Relaxed structures: Cmcm CaPtO3(110) on I-42d SiO2(110)

2 cells of CaPtO3(110) on 3 of SiO2(110), with [1-10] along [1-11]; the film is strained by +3.6% and −4.0% in the plane and +0.6% along its normal. The learned potential PET-MAD placed the film on the substrate, for up to three pairs of terminations. DFT then relaxed up to 6 Å on each side of the interface, with the rest of the substrate held and the rest of the film rigid, and the same atoms of each slab alone.

The interface (32 Ca, 162 O, 32 Pt and 33 Si atoms), relaxed in r2SCAN+rVV10:
259
Lattice="5.025 0 0 -0.8243 15.0523 0 0 0 56" pbc="T T F"
O 0.726 2.079 6.679
O 0.452 7.096 6.679
O 0.177 12.114 6.679
Si 1.906 2.477 7.535
Si 1.631 7.495 7.535
Si 1.356 12.512 7.535
O 2.495 3.944 7.814
O 2.22 8.961 7.814
O 1.946 13.979 7.814
O 2.734 1.488 8.501
O 2.459 6.505 8.501
O 2.184 11.522 8.501
Si 2.254 4.988 9.024
Si 1.98 10.005 9.024
Si 1.705 15.023 9.024
O 0.75 4.742 9.556
O 0.476 9.76 9.556
O 0.201 14.777 9.556
O 3.265 4.736 10.252
O 2.99 9.754 10.252
O 2.715 14.771 10.252
Si 0.012 0 10.778
Si -0.263 5.017 10.778
Si -0.538 10.035 10.778
O 0.188 1.528 11.265
O -0.087 6.546 11.265
O -0.362 11.563 11.265
O 0.05 4.034 12.017
O -0.225 9.051 12.017
O -0.499 14.069 12.017
Si -0.137 2.509 12.508
Si -0.412 7.526 12.508
Si -0.687 12.544 12.508
O 3.375 2.238 12.998
O 3.1 7.255 12.998
O 2.825 12.273 12.998
O 0.863 2.238 13.744
O 0.588 7.255 13.744
O 0.313 12.273 13.744
Si 2.375 2.509 14.235
Si 2.1 7.526 14.235
Si 1.826 12.544 14.235
O 2.563 4.034 14.726
O 2.288 9.051 14.726
O 2.013 14.069 14.726
O 2.7 1.525 15.471
O 2.425 6.543 15.471
O 2.151 11.56 15.471
Si 2.513 0 15.962
Si 2.238 5.017 15.962
Si 1.963 10.035 15.962
O 0.725 4.747 16.453
O 0.45 9.764 16.453
O 0.176 14.782 16.453
O 3.238 4.747 17.199
O 2.963 9.764 17.199
O 2.688 14.782 17.199
Si 0 0 17.689
Si -0.275 5.017 17.689
Si -0.549 10.035 17.689
O 0.188 1.525 18.18
O -0.087 6.543 18.18
O -0.362 11.56 18.18
O 0.05 4.034 18.926
O -0.225 9.051 18.926
O -0.499 14.069 18.926
Si -0.137 2.509 19.417
Si -0.412 7.526 19.417
Si -0.687 12.544 19.417
O 2.843 12.107 19.849
O 3.385 2.215 19.913
O 3.106 7.42 20.018
O 0.585 7.109 20.619
O 0.328 12.322 20.64
O 0.893 2.33 20.657
Si 1.866 12.542 21.053
Si 2.415 2.513 21.177
Si 2.029 7.479 21.225
O 2.33 14.046 21.395
O 2.767 3.992 21.729
O 1.8 8.972 21.854
O 2.062 11.576 22.339
O 2.695 1.455 22.363
O 2.48 6.515 22.435
Si 1.891 14.923 22.693
Si 2.832 5.01 22.991
Si 1.981 10.112 22.958
O 0.403 14.404 23.007
O 4.33 5.089 23.613
O 3.399 9.778 23.692
O 3.06 14.771 23.835
O -0.624 12.317 23.916
O 1.696 4.565 24.045
O 0.874 10.11 24.186
Si -0.562 13.945 24.327
Si 4.431 10.827 24.442
Si 0.423 5.316 24.826
O 1.197 6.825 25.167
O 0.673 14.607 25.303
Ca 3.122 8.02 25.647
O 4.298 2.87 25.819
O 4.13 5.962 25.902
O 3.648 13.69 25.928
Ca 3.313 0.738 25.979
O 3.914 10.562 25.975
O 1.087 4.643 26.47
O 0.953 12.19 26.717
Pt 0.67 2.698 27.053
Pt 0.604 6.547 27.098
Pt 0.503 10.304 27.146
Pt 0.189 14.039 27.113
O -0.185 8.382 27.203
O 0.145 0.794 27.333
Ca 3.225 4.546 27.502
Ca 2.992 12.212 27.622
O 2.475 2.391 28.116
O 2.3 6.838 28.154
O 2.169 9.966 28.199
O 1.884 14.364 28.192
O -0.085 6.126 28.95
O 0.159 3.005 28.951
O -0.255 10.491 28.955
O -0.481 13.572 28.988
Ca 3.726 8.329 29.213
Ca 4.101 0.821 29.296
O 2.377 4.611 29.691
O 1.984 12.138 29.755
Pt 1.807 2.69 30.034
Pt 1.594 6.464 30.043
Pt 1.409 10.224 30.067
Pt 1.182 13.983 30.057
O 1.181 0.778 30.277
O 0.776 8.31 30.273
Ca 4.4 4.601 30.739
Ca 4.009 12.13 30.773
O 3.484 2.377 31.149
O 3.258 6.808 31.164
O 3.079 9.9 31.153
O 2.846 14.347 31.176
O 1.069 2.99 31.918
O 0.88 6.114 31.917
O 0.657 10.516 31.918
O 0.468 13.64 31.917
Ca 0.096 0.808 32.294
Ca -0.316 8.334 32.294
O 3.353 4.599 32.788
O 2.941 12.125 32.788
Pt 2.748 2.683 33.043
Pt 2.541 6.447 33.045
Pt 2.335 10.21 33.043
Pt 2.129 13.974 33.045
O 2.14 0.77 33.299
O 1.728 8.296 33.299
Ca 0.373 4.56 33.794
Ca -0.04 12.086 33.794
O 4.427 2.377 34.167
O 4.202 6.78 34.172
O 4.014 9.903 34.167
O 3.79 14.306 34.172
O 1.997 2.99 34.931
O 1.808 6.114 34.93
O 1.585 10.516 34.931
O 1.396 13.64 34.93
Ca 1.025 0.808 35.306
Ca 0.612 8.334 35.306
O 4.281 4.599 35.8
O 3.869 12.125 35.8
Pt 3.676 2.683 36.055
Pt 3.469 6.447 36.057
Pt 3.264 10.21 36.055
Pt 3.057 13.974 36.057
O 3.069 0.77 36.311
O 2.657 8.296 36.311
Ca 1.301 4.56 36.806
Ca 0.889 12.086 36.806
O 0.33 2.377 37.18
O 0.105 6.78 37.184
O -0.082 9.903 37.18
O -0.307 14.306 37.184
O 2.925 2.99 37.943
O 2.737 6.114 37.942
O 2.513 10.516 37.943
O 2.325 13.64 37.942
Ca 1.953 0.808 38.318
Ca 1.541 8.334 38.318
O 0.184 4.599 38.813
O -0.228 12.125 38.813
Pt 4.604 2.683 39.068
Pt 4.398 6.447 39.069
Pt 4.192 10.21 39.068
Pt 3.986 13.974 39.069
O 3.997 0.77 39.323
O 3.585 8.296 39.323
Ca 2.229 4.56 39.819
Ca 1.817 12.086 39.819
O 1.258 2.377 40.192
O 1.034 6.78 40.196
O 0.846 9.903 40.192
O 0.621 14.306 40.196
O 3.854 2.99 40.955
O 3.665 6.114 40.954
O 3.442 10.516 40.955
O 3.253 13.64 40.954
Ca 2.881 0.808 41.33
Ca 2.469 8.334 41.33
O 1.113 4.599 41.825
O 0.701 12.125 41.825
Pt 0.508 2.683 42.08
Pt 0.301 6.447 42.081
Pt 0.096 10.21 42.08
Pt -0.111 13.974 42.081
O 4.926 0.77 42.336
O 4.513 8.296 42.336
Ca 3.158 4.56 42.831
Ca 2.745 12.086 42.831
O 2.187 2.377 43.205
O 1.962 6.78 43.209
O 1.774 9.903 43.205
O 1.55 14.306 43.209
O 4.782 2.99 43.967
O 4.593 6.114 43.967
O 4.37 10.516 43.967
O 4.181 13.64 43.967
Ca 3.89 0.786 44.398
Ca 3.478 8.312 44.398
O 2.045 4.574 44.819
O 1.633 12.1 44.819
Pt 1.442 2.66 45.092
Pt 1.247 6.429 45.092
Pt 1.029 10.186 45.092
Pt 0.835 13.955 45.092
O 0.877 0.746 45.467
O 0.465 8.272 45.467
Ca 4.171 4.534 45.772
Ca 3.758 12.06 45.772
O 3.132 2.372 46.114
O 2.928 6.705 46.143
O 2.72 9.898 46.114
O 2.516 14.231 46.143
O 0.842 2.932 47.023
O 0.651 6.075 47.005
O 0.43 10.458 47.023
O 0.239 13.601 47.005
Ca 0.131 0.759 47.812
O 3.196 4.524 47.79
Ca -0.281 8.285 47.812
O 2.783 12.05 47.79
Pt 2.714 2.577 48.042
Pt 2.302 10.104 48.042
Pt 2.506 6.415 48.059
Pt 2.093 13.941 48.059
O 2.251 0.702 48.49
O 1.839 8.228 48.49
Ca 0.136 4.552 48.812
Ca -0.276 12.078 48.812
O 4.176 2.506 49.236
O 3.764 10.032 49.236
O 3.934 6.535 49.281
O 3.522 14.062 49.281

The strained slab of Cmcm CaPtO3(110) alone (32 Ca, 96 O and 32 Pt atoms), relaxed in r2SCAN+rVV10:
160
Lattice="5.025 0 0 -0.8243 15.0523 0 0 0 38.4" pbc="T T F"
O 4.108 2.895 7.59
O 3.928 6.369 7.552
O 3.696 10.422 7.59
O 3.516 13.895 7.552
Ca 3.11 0.84 7.984
Ca 2.698 8.366 7.985
O 1.022 4.68 8.295
O 0.61 12.206 8.295
Pt 0.558 2.794 8.745
Pt 0.352 6.503 8.729
Pt 0.146 10.32 8.745
Pt -0.06 14.03 8.729
O 0.058 0.857 8.999
Ca 3.124 4.624 8.999
O -0.354 8.383 8.999
Ca 2.712 12.15 8.999
O 2.422 2.435 9.75
O 2.01 9.961 9.75
O 2.193 6.835 9.765
O 1.781 14.361 9.765
O -0.092 6.18 10.631
O -0.504 13.706 10.631
O 0.119 2.998 10.663
O -0.293 10.524 10.663
Ca 4.086 0.842 10.995
Ca 3.673 8.368 10.995
O 2.367 4.626 11.312
O 1.955 12.153 11.312
Pt 1.8 2.708 11.676
Pt 1.579 6.472 11.677
Pt 1.388 10.234 11.676
Pt 1.167 13.998 11.677
O 1.188 0.796 11.936
O 0.775 8.322 11.936
Ca 4.379 4.586 12.371
Ca 3.967 12.112 12.371
O 3.489 2.38 12.791
O 3.256 6.8 12.794
O 3.077 9.906 12.791
O 2.844 14.327 12.794
O 1.075 2.991 13.555
O 0.886 6.115 13.555
O 0.663 10.517 13.555
O 0.474 13.641 13.555
Ca 0.102 0.808 13.931
Ca -0.31 8.334 13.931
O 3.359 4.599 14.425
O 2.946 12.125 14.425
Pt 2.753 2.684 14.68
Pt 2.547 6.448 14.682
Pt 2.341 10.21 14.68
Pt 2.135 13.974 14.682
O 2.146 0.77 14.936
O 1.734 8.296 14.936
Ca 0.378 4.56 15.431
Ca -0.034 12.086 15.431
O 4.432 2.378 15.805
O 4.208 6.78 15.809
O 4.02 9.904 15.805
O 3.796 14.306 15.809
O 2.003 2.991 16.568
O 1.814 6.115 16.567
O 1.591 10.517 16.568
O 1.402 13.641 16.567
Ca 1.03 0.808 16.943
Ca 0.618 8.334 16.943
O 4.287 4.599 17.438
O 3.875 12.125 17.438
Pt 3.682 2.684 17.692
Pt 3.475 6.448 17.694
Pt 3.27 10.21 17.692
Pt 3.063 13.974 17.694
O 3.075 0.77 17.948
O 2.663 8.296 17.948
Ca 1.307 4.56 18.444
Ca 0.895 12.086 18.444
O 0.336 2.378 18.817
O 0.111 6.78 18.821
O -0.076 9.904 18.817
O -0.301 14.306 18.821
O 2.931 2.991 19.58
O 2.743 6.115 19.579
O 2.519 10.517 19.58
O 2.331 13.641 19.579
Ca 1.959 0.808 19.955
Ca 1.547 8.334 19.955
O 0.19 4.599 20.45
O -0.222 12.125 20.45
Pt 4.61 2.684 20.705
Pt 4.404 6.448 20.706
Pt 4.198 10.21 20.705
Pt 3.991 13.974 20.706
O 4.003 0.77 20.96
O 3.591 8.296 20.96
Ca 2.235 4.56 21.456
Ca 1.823 12.086 21.456
O 1.264 2.378 21.829
O 1.04 6.78 21.834
O 0.852 9.904 21.829
O 0.627 14.306 21.834
O 3.86 2.991 22.592
O 3.671 6.115 22.591
O 3.447 10.517 22.592
O 3.259 13.641 22.591
Ca 2.887 0.808 22.968
Ca 2.475 8.334 22.968
O 1.119 4.599 23.462
O 0.706 12.125 23.462
Pt 0.514 2.684 23.717
Pt 0.307 6.448 23.719
Pt 0.101 10.21 23.717
Pt -0.105 13.974 23.719
O 4.931 0.77 23.973
O 4.519 8.296 23.973
Ca 3.163 4.56 24.468
Ca 2.751 12.086 24.468
O 2.193 2.378 24.842
O 1.968 6.78 24.846
O 1.78 9.904 24.842
O 1.556 14.306 24.846
O 4.788 2.991 25.605
O 4.599 6.115 25.604
O 4.376 10.517 25.605
O 4.187 13.641 25.604
Ca 3.896 0.786 26.035
Ca 3.484 8.312 26.035
O 2.051 4.574 26.457
O 1.638 12.101 26.457
Pt 1.448 2.66 26.729
Pt 1.253 6.429 26.729
Pt 1.035 10.186 26.729
Pt 0.841 13.955 26.729
O 0.883 0.747 27.104
O 0.471 8.273 27.104
Ca 4.177 4.535 27.409
Ca 3.764 12.061 27.409
O 3.138 2.372 27.751
O 2.934 6.705 27.78
O 2.725 9.898 27.751
O 2.522 14.231 27.78
O 0.657 6.075 28.642
O 0.245 13.601 28.642
O 0.848 2.932 28.66
O 0.436 10.459 28.66
Ca 0.137 0.759 29.449
O 3.201 4.524 29.427
Ca -0.276 8.285 29.449
O 2.789 12.051 29.427
Pt 2.72 2.578 29.68
Pt 2.511 6.415 29.696
Pt 2.308 10.104 29.68
Pt 2.099 13.941 29.696
O 2.257 0.703 30.127
O 1.845 8.229 30.127
Ca 0.142 4.552 30.449
Ca -0.271 12.078 30.449
O 4.182 2.506 30.873
O 3.94 6.536 30.918
O 3.77 10.032 30.873
O 3.528 14.062 30.918

The interface (32 Ca, 162 O, 32 Pt and 33 Si atoms), relaxed in r2SCAN+rVV10:
259
Lattice="5.025 0 0 -0.8243 15.0523 0 0 0 57.6" pbc="T T F"
O 0.726 2.079 7.008
O 0.452 7.096 7.008
O 0.177 12.114 7.008
Si 1.906 2.477 7.864
Si 1.631 7.495 7.864
Si 1.356 12.512 7.864
O 2.495 3.944 8.142
O 2.22 8.961 8.142
O 1.946 13.979 8.142
O 2.734 1.488 8.83
O 2.459 6.505 8.83
O 2.184 11.522 8.83
Si 2.254 4.988 9.353
Si 1.98 10.005 9.353
Si 1.705 15.023 9.353
O 0.75 4.742 9.885
O 0.476 9.76 9.885
O 0.201 14.777 9.885
O 3.265 4.736 10.58
O 2.99 9.754 10.58
O 2.715 14.771 10.58
Si 0.012 0 11.106
Si -0.263 5.017 11.106
Si -0.538 10.035 11.106
O 0.188 1.528 11.594
O -0.087 6.546 11.594
O -0.362 11.563 11.594
O 0.05 4.034 12.345
O -0.225 9.051 12.345
O -0.499 14.069 12.345
Si -0.137 2.509 12.836
Si -0.412 7.526 12.836
Si -0.687 12.544 12.836
O 3.375 2.238 13.327
O 3.1 7.255 13.327
O 2.825 12.273 13.327
O 0.863 2.238 14.073
O 0.588 7.255 14.073
O 0.313 12.273 14.073
Si 2.375 2.509 14.564
Si 2.1 7.526 14.564
Si 1.826 12.544 14.564
O 2.563 4.034 15.055
O 2.288 9.051 15.055
O 2.013 14.069 15.055
O 2.7 1.525 15.8
O 2.425 6.543 15.8
O 2.151 11.56 15.8
Si 2.513 0 16.291
Si 2.238 5.017 16.291
Si 1.963 10.035 16.291
O 0.725 4.747 16.782
O 0.45 9.764 16.782
O 0.176 14.782 16.782
O 3.238 4.747 17.527
O 2.963 9.764 17.527
O 2.688 14.782 17.527
Si 0 0 18.018
Si -0.275 5.017 18.018
Si -0.549 10.035 18.018
O 0.188 1.525 18.509
O -0.087 6.543 18.509
O -0.362 11.56 18.509
O 0.05 4.034 19.255
O -0.225 9.051 19.255
O -0.499 14.069 19.255
Si -0.137 2.509 19.746
Si -0.412 7.526 19.746
Si -0.687 12.544 19.746
O 3.07 7.222 20.119
O 3.4 2.234 20.307
O 2.829 12.338 20.276
O 0.892 2.283 20.98
O 0.55 7.204 20.981
O 0.326 12.249 20.979
Si 2.087 7.509 21.356
Si 2.39 2.485 21.546
Si 1.824 12.5 21.531
O 2.246 9.066 21.731
O 2.648 3.963 22.15
O 1.93 13.98 22.169
O 2.469 6.556 22.584
O 2.228 11.472 22.711
O 2.65 1.446 22.755
Si 1.989 9.923 23.079
Si 2.307 5.094 23.243
Si 1.537 15.025 23.326
O 0.465 9.773 23.568
O 0.79 4.899 23.745
O -0.017 14.865 23.761
O -0.264 7.314 24.025
O 2.992 9.335 24.201
O 3.324 5.122 24.52
Si 4.514 8.867 24.481
Si -0.225 5.8 24.624
O 2.469 14.782 24.673
Si 4.061 14.88 25.092
O 0.228 1.179 25.915
O -0.075 8.926 26.018
O -0.438 13.601 25.974
O 0.345 5.92 26.132
Ca 2.045 0.137 26.913
O 2.933 2.128 26.864
Ca 1.614 7.726 26.899
O 2.54 9.714 26.927
O 0.121 3.586 27.466
O -0.281 11.181 27.5
Pt 4.579 1.702 27.786
Pt 4.186 9.292 27.835
Pt 4.012 13.022 27.82
Pt 4.468 5.446 27.857
O 3.608 7.294 27.954
O 3.15 14.822 27.995
Ca 2.154 3.489 28.431
Ca 1.74 11.067 28.471
O 1.285 1.294 28.918
O 1.112 5.725 28.944
O 0.891 8.833 28.935
O 0.686 13.286 28.936
O 3.916 2.003 29.675
O 3.706 5.046 29.682
O 3.503 9.511 29.715
O 3.324 12.554 29.668
Ca 2.531 7.335 30.006
Ca 2.092 14.87 30.033
O 1.158 3.542 30.534
O 0.752 11.072 30.558
Pt 0.558 1.632 30.784
Pt 0.364 5.393 30.802
Pt 0.159 9.156 30.799
Pt -0.048 12.924 30.797
O 4.573 7.241 31.02
O 4.15 14.769 31.011
Ca 3.202 3.499 31.507
Ca 2.801 11.024 31.515
O 2.239 1.298 31.904
O 2.023 5.746 31.911
O 1.839 8.821 31.913
O 1.61 13.283 31.913
O 4.856 1.933 32.663
O 4.667 5.057 32.662
O 4.444 9.459 32.663
O 4.255 12.583 32.662
Ca 3.471 7.277 33.038
Ca 3.059 14.803 33.038
O 2.115 3.542 33.533
O 1.703 11.068 33.533
Pt 1.51 1.627 33.787
Pt 1.303 5.39 33.789
Pt 1.098 9.153 33.787
Pt 0.891 12.916 33.789
O 0.49 7.239 34.043
O 0.078 14.765 34.043
Ca 4.16 3.503 34.539
Ca 3.747 11.029 34.539
O 3.189 1.32 34.912
O 2.964 5.723 34.916
O 2.776 8.846 34.912
O 2.552 13.249 34.916
O 0.759 1.933 35.675
O 0.571 5.057 35.674
O 0.347 9.459 35.675
O 0.158 12.583 35.674
Ca 4.399 7.277 36.05
Ca 3.987 14.803 36.05
O 3.043 3.542 36.545
O 2.631 11.068 36.545
Pt 2.438 1.627 36.8
Pt 2.231 5.39 36.801
Pt 2.026 9.153 36.8
Pt 1.819 12.916 36.801
O 1.419 7.239 37.055
O 1.007 14.765 37.055
Ca 0.063 3.503 37.551
Ca -0.349 11.029 37.551
O 4.117 1.32 37.924
O 3.892 5.723 37.928
O 3.705 8.846 37.924
O 3.48 13.249 37.928
O 1.688 1.933 38.687
O 1.499 5.057 38.686
O 1.275 9.459 38.687
O 1.087 12.583 38.686
Ca 0.303 7.277 39.062
Ca -0.109 14.803 39.062
O 3.971 3.542 39.557
O 3.559 11.068 39.557
Pt 3.366 1.627 39.812
Pt 3.16 5.39 39.814
Pt 2.954 9.153 39.812
Pt 2.748 12.916 39.814
O 2.347 7.239 40.068
O 1.935 14.765 40.068
Ca 0.991 3.503 40.563
Ca 0.579 11.029 40.563
O 0.02 1.32 40.937
O -0.204 5.723 40.941
O -0.392 8.846 40.937
O -0.616 13.249 40.941
O 2.616 1.933 41.7
O 2.427 5.057 41.699
O 2.204 9.459 41.7
O 2.015 12.583 41.699
Ca 1.231 7.277 42.075
Ca 0.819 14.803 42.075
O -0.125 3.542 42.57
O -0.537 11.068 42.57
Pt 4.295 1.627 42.824
Pt 4.088 5.39 42.826
Pt 3.883 9.153 42.824
Pt 3.676 12.916 42.826
O 3.275 7.239 43.08
O 2.863 14.765 43.08
Ca 1.92 3.503 43.575
Ca 1.508 11.029 43.575
O 0.949 1.32 43.949
O 0.537 8.846 43.949
O 0.724 5.723 43.953
O 0.312 13.249 43.953
O 3.544 1.933 44.712
O 3.356 5.057 44.711
O 3.132 9.459 44.712
O 2.943 12.583 44.711
Ca 2.206 7.234 45.118
Ca 1.794 14.761 45.118
O 0.816 3.529 45.589
O 0.404 11.055 45.589
Pt 0.191 1.615 45.825
Pt 0.028 5.382 45.82
Pt -0.221 9.141 45.825
Pt -0.384 12.908 45.82
O 4.246 7.227 46.117
O 3.834 14.753 46.117
Ca 2.859 3.502 46.622
Ca 2.446 11.029 46.622
O 1.867 1.32 46.886
O 1.455 8.847 46.886
O 1.695 5.697 46.962
O 1.283 13.223 46.962
O 4.538 1.841 47.745
O 4.356 5.023 47.682
O 4.126 9.367 47.745
O 3.944 12.549 47.682
Ca 3.272 7.161 48.241
Ca 2.86 14.687 48.241
O 1.896 3.343 48.713
O 1.484 10.869 48.713
Pt 1.325 1.33 48.798
Pt 0.912 8.856 48.798
Pt 0.913 5.11 48.875
Pt 0.501 12.636 48.875
O 0.275 7.018 49.211
O -0.137 14.544 49.211
Ca 3.878 2.979 49.792
Ca 3.466 10.505 49.792
O 2.824 1.01 49.936
O 2.412 8.537 49.936
O 0.344 4.51 50.554
O -0.068 12.036 50.554

The strained slab of Cmcm CaPtO3(110) alone (32 Ca, 96 O and 32 Pt atoms), relaxed in r2SCAN+rVV10:
160
Lattice="5.025 0 0 -0.8243 15.0523 0 0 0 38.4" pbc="T T F"
O 0.084 6.262 7.001
O -0.328 13.788 7.001
O 3.017 2.268 7.636
O 2.605 9.794 7.636
Ca 1.975 0.283 7.721
Ca 1.563 7.81 7.721
O 0.139 3.756 8.334
O -0.273 11.283 8.334
Pt 4.525 1.916 8.735
Pt 4.503 5.656 8.654
Pt 4.113 9.443 8.735
Pt 4.091 13.182 8.654
O 3.529 7.438 8.822
O 3.117 14.964 8.822
Ca 2.159 3.651 9.295
Ca 1.747 11.177 9.295
O 1.295 1.401 9.769
O 0.883 8.927 9.769
O 1.052 5.77 9.854
O 0.64 13.297 9.854
O 3.959 1.93 10.645
O 3.715 5.054 10.56
O 3.547 9.456 10.645
O 3.303 12.58 10.56
Ca 2.542 7.289 10.891
Ca 2.13 14.815 10.891
O 1.167 3.551 11.402
O 0.755 11.077 11.402
Pt 0.605 1.632 11.687
Pt 0.355 5.395 11.693
Pt 0.193 9.158 11.687
Pt -0.057 12.921 11.693
O 4.587 7.246 11.914
O 4.175 14.773 11.914
Ca 3.203 3.537 12.399
Ca 2.791 11.063 12.399
O 2.283 1.306 12.793
O 2.032 5.748 12.805
O 1.871 8.832 12.793
O 1.62 13.274 12.805
O 4.88 1.922 13.557
O 4.692 5.046 13.556
O 4.468 9.449 13.557
O 4.28 12.573 13.556
Ca 3.496 7.266 13.932
Ca 3.084 14.792 13.932
O 2.139 3.531 14.427
O 1.727 11.057 14.427
Pt 1.534 1.616 14.681
Pt 1.328 5.38 14.683
Pt 1.122 9.142 14.681
Pt 0.916 12.906 14.683
O 0.515 7.228 14.937
O 0.103 14.754 14.937
Ca 4.184 3.492 15.433
Ca 3.772 11.018 15.433
O 3.213 1.309 15.806
O 2.989 5.712 15.81
O 2.801 8.836 15.806
O 2.576 13.238 15.81
O 0.784 1.922 16.569
O 0.595 5.046 16.568
O 0.372 9.449 16.569
O 0.183 12.573 16.568
Ca 4.424 7.266 16.944
Ca 4.012 14.792 16.944
O 3.068 3.531 17.439
O 2.656 11.057 17.439
Pt 2.463 1.616 17.694
Pt 2.256 5.38 17.695
Pt 2.051 9.142 17.694
Pt 1.844 12.906 17.695
O 1.444 7.228 17.949
O 1.031 14.754 17.949
Ca 0.088 3.492 18.445
Ca -0.324 11.018 18.445
O 4.142 1.309 18.818
O 3.917 5.712 18.822
O 3.73 8.836 18.818
O 3.505 13.238 18.822
O 1.712 1.922 19.581
O 1.524 5.046 19.581
O 1.3 9.449 19.581
O 1.111 12.573 19.581
Ca 0.328 7.266 19.957
Ca -0.085 14.792 19.957
O 3.996 3.531 20.451
O 3.584 11.057 20.451
Pt 3.391 1.616 20.706
Pt 3.185 5.38 20.708
Pt 2.979 9.142 20.706
Pt 2.772 12.906 20.708
O 2.372 7.228 20.962
O 1.96 14.754 20.962
Ca 1.016 3.492 21.457
Ca 0.604 11.018 21.457
O 0.045 1.309 21.831
O -0.18 5.712 21.835
O -0.367 8.836 21.831
O -0.592 13.238 21.835
O 2.641 1.922 22.594
O 2.452 5.046 22.593
O 2.229 9.449 22.594
O 2.04 12.573 22.593
Ca 1.256 7.266 22.969
Ca 0.844 14.792 22.969
O -0.1 3.531 23.464
O -0.512 11.057 23.464
Pt 4.319 1.616 23.718
Pt 4.113 5.38 23.72
Pt 3.907 9.142 23.718
Pt 3.701 12.906 23.72
O 3.3 7.228 23.974
O 2.888 14.754 23.974
Ca 1.945 3.492 24.47
Ca 1.532 11.018 24.47
O 0.973 1.309 24.843
O 0.749 5.712 24.847
O 0.561 8.836 24.843
O 0.337 13.238 24.847
O 3.569 1.922 25.606
O 3.38 5.046 25.605
O 3.157 9.449 25.606
O 2.968 12.573 25.605
Ca 2.231 7.224 26.012
Ca 1.819 14.75 26.012
O 0.841 3.518 26.483
O 0.428 11.044 26.483
Pt 0.216 1.604 26.719
Pt 0.052 5.371 26.714
Pt -0.197 9.13 26.719
Pt -0.36 12.897 26.714
O 4.27 7.216 27.011
O 3.858 14.742 27.011
Ca 2.883 3.492 27.516
Ca 2.471 11.018 27.516
O 1.892 1.31 27.78
O 1.48 8.836 27.78
O 1.72 5.686 27.856
O 1.308 13.212 27.856
O 4.563 1.83 28.64
O 4.381 5.012 28.576
O 4.15 9.357 28.64
O 3.969 12.538 28.576
Ca 3.297 7.15 29.135
Ca 2.885 14.676 29.135
O 1.921 3.332 29.607
O 1.509 10.858 29.607
Pt 1.349 1.319 29.692
Pt 0.937 8.845 29.692
Pt 0.938 5.099 29.77
Pt 0.526 12.625 29.77
O 0.3 7.007 30.105
O -0.112 14.533 30.105
Ca 3.903 2.968 30.686
Ca 3.491 10.495 30.686
O 2.848 1 30.83
O 2.436 8.526 30.83
O 0.369 4.499 31.448
O -0.043 12.025 31.448
